Relaxed surfaces of Pd2Co3Ni (Pm)

Miller indices refer to the conventional cell with roughly a = 4.5 Å, b = 4.2 Å, c = 4.5 Å, beta = 120.0°. A slab's termination, or an adsorbate's site, needn't be the most stable one. Unless it was free, the lattice is the bulk crystal's, which may come from another functional.

A (010) slab (9 Co, 3 Ni and 6 Pd atoms, net moment 22.1 μB), relaxed in r2SCAN with the first 6 atoms held:
18
Lattice="4.427 0 0 2.1647 3.9887 0 0 0 24.6981" pbc="T T F"
Pd 2.834 0.014 11.307
Co 5.121 1.438 11.307
Ni 2.875 2.6 11.307
Co 2.165 1.408 13.391
Co 4.345 2.545 13.391
Pd 2.213 3.961 13.391
Pd 5.047 3.976 7.068
Ni 2.908 2.574 7.206
Co 5.151 1.399 7.253
Co 2.196 1.389 9.185
Co 4.373 2.566 9.197
Pd 2.215 3.963 9.24
Pd 2.856 0.008 15.468
Co 5.107 1.4 15.479
Ni 2.865 2.62 15.489
Co 2.128 1.362 17.468
Co 4.301 2.552 17.456
Pd 2.145 3.952 17.636

A (20-1) slab (15 Co, 5 Ni and 10 Pd atoms, net moment 37.2 μB), relaxed in r2SCAN with the first 12 atoms held:
30
Lattice="4.1672 0 0 0 7.978 0 0 0 23.8965" pbc="T T F"
Pd 2.084 3.983 10.025
Ni 2.084 1.397 10.098
Co 2.084 6.549 10.116
Co 0 1.47 11.567
Co 0 6.596 11.586
Pd 0 4.044 11.666
Pd 2.084 0.021 12.239
Co 2.084 2.587 12.33
Ni 2.084 5.413 12.311
Co 0 2.635 13.8
Co 0 5.486 13.78
Pd 0 0.082 13.879
Pd 0 3.996 7.147
Co 0 1.428 7.295
Co 0 6.537 7.317
Pd 2.084 0.009 7.714
Co 2.084 2.645 7.894
Ni 2.084 5.372 7.893
Co 0 2.631 9.35
Co 0 5.368 9.358
Pd 0 0.015 9.461
Pd 2.084 4.05 14.448
Ni 2.084 1.412 14.539
Co 2.084 6.639 14.566
Co 0 1.483 15.996
Co 0 6.643 16.007
Pd 0 4.078 16.191
Co 2.084 2.678 16.61
Ni 2.084 5.482 16.614
Pd 2.084 0.071 16.759

A (111) slab (18 Co, 6 Ni and 12 Pd atoms, net moment 44.6 μB), relaxed in r2SCAN with the first 12 atoms held:
36
Lattice="6.0798 0 0 1.2091 6.0771 0 0 0 24.7476" pbc="T T F"
Co 6.02 1.713 11.123
Pd 4.468 3.745 11.232
Co 2.785 5.882 11.276
Ni 3.522 1.364 11.499
Pd 1.845 3.476 11.521
Co 6.366 5.517 11.633
Co 4.373 5.501 13.115
Pd 1.611 1.455 13.224
Co 6.009 3.593 13.268
Pd 5.068 1.187 13.513
Ni 1.875 5.152 13.491
Co 3.51 3.228 13.624
Pd 2.961 2.279 7.171
Co 4.47 0.147 7.288
Co 1.253 4.406 7.307
Pd 6.349 1.994 7.435
Ni 3.208 5.96 7.562
Co 4.784 4.038 7.71
Co 2.809 3.999 9.11
Co 4.45 2.076 9.242
Pd 1.262 6.059 9.236
Ni 6.376 3.634 9.494
Co 1.951 1.747 9.555
Pd 4.696 5.768 9.585
Co 1.478 3.177 15.198
Pd 6.046 5.251 15.166
Co 3.12 1.332 15.287
Ni 5.087 2.865 15.522
Pd 3.405 4.939 15.51
Co 0.655 0.928 15.619
Co 4.708 0.87 17.072
Co 1.482 5.074 17.201
Pd 3.204 2.958 17.321
Ni 2.267 0.56 17.403
Co 5.105 4.725 17.45
Pd 0.516 2.594 17.581

A (001) slab (9 Co, 3 Ni and 6 Pd atoms, net moment 22.1 μB), relaxed in r2SCAN with the first 6 atoms held:
18
Lattice="4.1672 0 0 0 4.427 0 0 0 24.8851" pbc="T T F"
Pd 0 2.213 11.129
Pd 2.084 0.572 11.17
Co 2.084 2.859 12.594
Co 0 4.33 12.565
Co 0 2.083 13.702
Ni 2.084 0.613 13.756
Pd 0 0.12 7.127
Pd 2.084 2.738 7.175
Co 2.084 0.662 8.605
Co 0 2.164 8.594
Ni 2.084 2.868 9.728
Co 0 4.345 9.686
Pd 2.084 2.738 15.144
Pd 0 4.394 15.126
Co 2.084 0.638 16.607
Co 0 2.037 16.649
Ni 2.084 2.855 17.637
Co 0 4.204 17.661

A (11-2) slab (18 Co, 6 Ni and 12 Pd atoms, net moment 44.5 μB), relaxed in r2SCAN with the first 12 atoms held:
36
Lattice="6.0798 0 0 -1.2801 6.0269 0 0 0 24.7539" pbc="T T F"
Co 0.367 2.842 11.156
Pd 4.906 0.804 11.273
Co 1.955 4.714 11.293
Pd 2.283 1.125 11.501
Co 3.948 3.243 11.471
Ni -0.543 5.133 11.589
Co 3.591 5.116 13.165
Co 0.378 0.962 13.301
Pd 2.05 3.079 13.281
Pd -0.573 3.4 13.509
Co 1.092 5.518 13.479
Ni 3.96 1.381 13.598
Pd 3.281 2.208 7.139
Co 4.763 4.273 7.291
Co 1.539 0.182 7.379
Pd 0.62 2.588 7.403
Co 2.283 4.693 7.541
Ni 5.169 0.52 7.614
Co 3.202 0.561 9.114
Co 4.793 2.43 9.219
Pd 0.397 4.529 9.268
Co 0.694 0.981 9.461
Ni 2.321 2.827 9.491
Pd 3.845 4.874 9.546
Pd -0.826 5.361 15.235
Co 1.993 1.411 15.273
Co 3.603 3.233 15.325
Co 5.617 1.77 15.524
Pd 2.638 5.726 15.514
Ni 1.106 3.69 15.621
Co 5.22 3.671 17.116
Co 0.721 5.57 17.24
Pd 3.731 1.618 17.401
Co 2.781 4.076 17.408
Ni 4.379 5.941 17.491
Pd 1.047 2.018 17.603
